Relaxed point defects in CuHg2AlSe4 (I-4)

Each is one defect in a periodic cell, named by the atoms that it adds and removes. Nearby atoms may have rearranged, and its site needn't be the most stable one. Unless it was free, the lattice is the bulk crystal's, which may come from another functional.

One Se vacancy (Al8Cu8Hg16Se31), relaxed in r2SCAN+rVV10:
63
Lattice="-11.7748 0 0 0 -11.7748 0 17.6623 17.6623 11.4657" pbc="T T T"
Hg -8.814 -8.82 0.006
Cu -6.006 -6.184 0.175
Hg -2.674 -2.82 0.224
Se -4.281 -7.224 1.342
Se 1.472 -7.13 1.424
Se -1.398 -4.756 1.382
Se -7.324 -4.648 1.411
Se -4.43 -1.287 1.412
Se 1.506 -1.255 1.367
Se -7.34 1.219 1.389
Se -1.487 1.221 1.404
Al -2.947 -5.911 2.836
Hg 0.073 -2.978 2.837
Al 2.96 -0.013 2.837
Hg -5.817 2.918 2.834
Al 2.968 -5.896 2.856
Al -2.955 -0.006 2.859
Hg 0.031 2.877 2.868
Hg -5.907 -2.947 2.978
Se -4.163 -4.459 4.3
Se 1.776 -4.392 4.335
Se -1.665 -1.492 4.254
Se 4.172 -1.452 4.33
Se -4.251 1.37 4.336
Se 1.725 1.426 4.305
Se -1.707 4.386 4.272
Se 4.208 4.372 4.268
Hg -0.007 5.899 5.642
Cu -2.896 -2.959 5.689
Hg 0.166 -0.243 5.748
Cu -2.969 2.884 5.667
Cu 3.048 2.855 5.737
Hg 5.875 5.84 5.743
Cu 2.903 8.936 5.86
Hg 5.714 0.06 5.982
Se 10.345 1.632 7.035
Se 7.375 4.138 7.141
Se 1.501 4.173 7.072
Se 4.45 7.589 7.134
Se 10.347 7.593 7.137
Se 7.368 10.039 7.091
Se 4.219 1.616 7.39
Se 1.643 10.24 7.429
Al 11.693 3.012 8.402
Al 5.835 2.903 8.532
Hg 8.809 5.912 8.55
Hg 2.867 5.96 8.546
Al 11.844 8.863 8.541
Hg 8.765 11.815 8.508
Al 5.892 8.87 8.606
Hg 13.112 12.868 9.725
Se 4.57 10.448 9.774
Se 4.628 4.444 9.96
Se 10.58 4.376 9.988
Se 7.136 7.371 10.038
Se 10.507 10.316 9.956
Se 7.111 13.251 10.017
Se 13.003 7.387 10.056
Hg 14.978 8.82 11.203
Cu 5.9 11.628 11.331
Cu 5.877 5.87 11.428
Cu 11.792 5.86 11.436
Hg 8.846 14.684 11.398
